Relaxed structures: Pm-3m SrTiO3(100) on P4/nmm LaSF(001)

1 cell of SrTiO3(100) on 1 of LaSF(001), with [001] along [100]; the film is strained by +3.5% and +3.5% in the plane and −1.7% along its normal. The learned potential PET-MAD placed the film on the substrate, for up to three pairs of terminations. DFT then relaxed up to 6 Å on each side of the interface, with the rest of the substrate held and the rest of the film rigid, and the same atoms of each slab alone.

The interface (6 F, 6 La, 15 O, 6 S, 5 Sr and 5 Ti atoms), relaxed in r2SCAN+rVV10:
43
Lattice="4.0386 0 0 0 4.0386 0 0 0 51.84" pbc="T T F"
S 2.022 0.001 6.767
La 0.004 2.014 7.663
F 2.022 2.016 9.278
F 0.006 4.034 9.28
La 2.022 4.037 10.884
S 0 2.019 11.708
S 2.019 0 13.813
La 0 2.019 14.635
F 0 0 16.227
F 2.019 2.019 16.227
La 2.019 0 17.818
S 0 2.019 18.64
S 2.019 0 20.745
La 0 2.02 21.57
F 0.001 0.006 23.161
F 2.017 2.019 23.161
La 2.029 4.034 24.794
S 0.004 2.02 25.418
O 3.909 0.06 27.87
O 1.965 2.154 27.87
Ti 3.779 2.284 27.916
Sr 1.799 0.224 29.683
O 3.994 2.072 29.758
O 3.934 0.072 31.67
O 1.955 2.13 31.67
Ti 3.811 2.253 31.676
Sr 1.908 0.12 33.581
O 3.927 2.139 33.581
O 3.927 0.12 35.499
O 1.908 2.139 35.499
Ti 3.927 2.139 35.499
Sr 1.908 0.12 37.417
O 3.927 2.139 37.417
O 3.927 0.12 39.336
O 1.908 2.139 39.336
Ti 3.927 2.139 39.336
Sr 1.954 0.165 41.167
O 3.892 2.106 41.233
O 3.95 0.098 43.156
O 1.885 2.161 43.155
Ti 4.032 2.244 43.208
Sr 2.027 0.227 44.812
O 3.856 2.078 45.058

The strained slab of Pm-3m SrTiO3(100) alone (15 O, 5 Sr and 5 Ti atoms), relaxed in r2SCAN+rVV10:
25
Lattice="4.0386 0 0 0 4.0386 0 0 0 30.24" pbc="T T F"
O 3.961 0.033 6.533
O 2.002 2.113 6.533
Ti 3.814 2.26 6.6
Sr 1.832 0.203 8.283
O 3.988 2.086 8.407
O 3.942 0.073 10.327
O 1.962 2.131 10.327
Ti 3.816 2.257 10.338
Sr 1.912 0.123 12.236
O 3.931 2.142 12.236
O 3.931 0.123 14.154
O 1.912 2.142 14.154
Ti 3.931 2.142 14.154
Sr 1.912 0.123 16.072
O 3.931 2.142 16.072
O 3.931 0.123 17.991
O 1.912 2.142 17.991
Ti 3.931 2.142 17.991
Sr 1.958 0.167 19.822
O 3.897 2.108 19.888
O 3.954 0.1 21.811
O 1.889 2.163 21.81
Ti 4.037 2.247 21.863
Sr 2.031 0.23 23.467
O 3.86 2.081 23.713

The interface (6 F, 6 La, 15 O, 6 S, 5 Sr and 5 Ti atoms), relaxed in r2SCAN+rVV10:
43
Lattice="4.0386 0 0 0 4.0386 0 0 0 51.84" pbc="T T F"
S 2.022 0.001 6.746
La 0.004 2.014 7.641
F 2.022 2.016 9.257
F 0.006 4.034 9.258
La 2.022 4.037 10.863
S 0 2.019 11.686
S 2.019 0 13.792
La 0 2.019 14.614
F 0 0 16.205
F 2.019 2.019 16.205
La 2.019 0 17.796
S 0 2.019 18.619
S 2.019 0 20.724
La 0 2.02 21.551
F 4.038 0.001 23.144
F 2.018 2.02 23.143
La 2.017 0.003 24.774
S 0 2.018 25.403
O 2.02 0.005 27.8
Sr 3.936 2.161 28.174
Ti 1.896 0.154 29.698
O 4.028 0.086 29.775
O 1.964 2.05 29.775
O 2.011 0.025 31.666
Sr 3.968 2.114 31.743
Ti 1.985 0.054 33.57
O 4.004 0.054 33.57
O 1.985 2.073 33.57
O 1.985 0.054 35.488
Sr 4.004 2.073 35.488
Ti 1.985 0.054 37.407
O 4.004 0.054 37.407
O 1.985 2.073 37.407
O 1.985 0.054 39.325
Sr 4.004 2.073 39.325
O 0.021 0.065 41.234
O 2.002 2.121 41.23
Ti 1.866 3.988 41.217
O 2.046 0.059 43.152
Sr 3.9 2.093 43.279
O 0.051 0.025 45.025
Ti 1.86 0.169 44.961
O 2.007 1.995 45.047

The strained slab of Pm-3m SrTiO3(100) alone (15 O, 5 Sr and 5 Ti atoms), relaxed in r2SCAN+rVV10:
25
Lattice="4.0386 0 0 0 4.0386 0 0 0 30.24" pbc="T T F"
O 2.044 4.032 6.514
Sr 3.899 2.183 6.765
O 4.022 0.081 8.423
Ti 1.886 0.155 8.37
O 1.96 2.056 8.423
O 2.013 0.026 10.341
Sr 3.964 2.115 10.412
Ti 1.984 0.056 12.243
O 4.004 0.056 12.243
O 1.984 2.075 12.243
O 1.984 0.056 14.161
Sr 4.004 2.075 14.161
Ti 1.984 0.056 16.08
O 4.004 0.056 16.08
O 1.984 2.075 16.08
O 1.984 0.056 17.998
Sr 4.004 2.075 17.998
O 0.021 0.067 19.907
O 2.002 2.123 19.903
Ti 1.866 3.99 19.89
O 2.046 0.061 21.825
Sr 3.9 2.094 21.952
Ti 1.86 0.17 23.634
O 0.051 0.027 23.698
O 2.007 1.997 23.72
